Computed properties of Sc3Pd2In4 (P-6)

The starting structure is a guess, made by putting other elements into another crystal's structure, and relaxing or resizing it with learned potentials.

Our DFT code relaxed the cell in r2SCAN, with our DFT code's soft PAW datasets, plane waves to 500 eV, Gaussian smearing of 0.1 eV. A copy was also relaxed with the hybrid HSE06 (our DFT code), PBEsol (our DFT code) and the hybrid HISS+SOC (our DFT code).

Computing times, on virtual CPUs of a shared AMD EPYC server
Method | k-points | One run
r2SCAN (our DFT code) | 5×5×9 | 62 s on 1 CPU
PBEsol (our DFT code) | 5×5×9 | 30 s on 1 CPU
LAK (VASP) | 5×5×9 | not given
rMS-RPBEl (VASP) | 5×5×9 | not given
HSE06 (our DFT code) | 5×5×9 | 81 s on 8 CPUs
HISS+SOC (our DFT code) | 5×5×9 | 4.8 min on 16 CPUs
RPA@r2SCAN (VASP) | n/a | not given
One run is the wall time to compute the 9-atom cell from scratch, at fixed geometry with those k-points, plus any analysis of its bands, orbitals and charges, which differs between methods. The RPA's time for a cell covers about twenty starts of its program, on the primitive cell and several k-meshes, which count as one run.

HSE06 tends to make a metal's bands too wide and its moments too large, so a GGA is often nearer to measurement. HISS+SOC tends to make a metal's bands too wide and its moments too large, so a GGA is often nearer to measurement. HISS is a doubly range-separated hybrid on PBE, with exact exchange only at middle range. The density of states is a broadened average over interpolated bands, and can be 20% or more from the value at the Fermi level itself.

The crystal is hexagonal, P-6 (No. 174), with a = 7.720 Å, c = 3.560 Å. Its sites are Sc 3j (0.0295, 0.4077, 0); Pd 1a (0, 0, 0), 1d (1/3, 2/3, 1/2); In 1f (2/3, 1/3, 1/2), 3k (0.2660, 0.2676, 1/2).

At 0 K, PBEsol finds no imaginary vibration at the zone centre. The RPA's numerical error is about 5 meV per atom in a crystal with a clear gap and 15 in one without, or at times three times that, so it doesn't resolve smaller differences. In RPA@r2SCAN (VASP), at the r2SCAN geometry, this crystal's formation energy from the elements is −0.686 eV/atom.

Formation energy (eV/atom): r2SCAN gives −0.739, HSE06 gives −0.789, PBEsol gives −0.691
Volume per atom (Å³): r2SCAN gives 20.42, HSE06 gives 20.45, PBEsol gives 19.88, HISS+SOC gives 20.30
Bulk modulus (GPa): r2SCAN gives 93, PBEsol gives 95
Density of states at E_F (states/eV per atom): r2SCAN gives 0.32, HSE06 gives 0.23, PBEsol gives 0.37, HISS+SOC gives 0.22
Shear modulus (GPa): r2SCAN gives 50, PBEsol gives 52
Debye temperature from elasticity (K): r2SCAN gives 319, PBEsol gives 321
Highest phonon at Γ (cm⁻¹): PBEsol gives 219

It has no band gap in r2SCAN. It has none in HSE06 or HISS+SOC either.